Relaxed crystal structures

Cs2CeCl6 (Fm-3m), relaxed in PBE:
{"group": "Fm-3m", "cell": {"a": 10.986}, "sites": [["Cs", "8c", 0.25, 0.25, 0.25], ["Ce", "4a", 0, 0, 0], ["Cl", "24e", 0.2397, 0, 0]]}

Cs6SnI2 (Fm-3m), relaxed in PBE:
{"group": "Fm-3m", "cell": {"a": 13.846}, "sites": [["I", "8c", 0.25, 0.25, 0.25], ["Sn", "4a", 0, 0, 0], ["Cs", "24e", 0.2563, 0, 0]]}
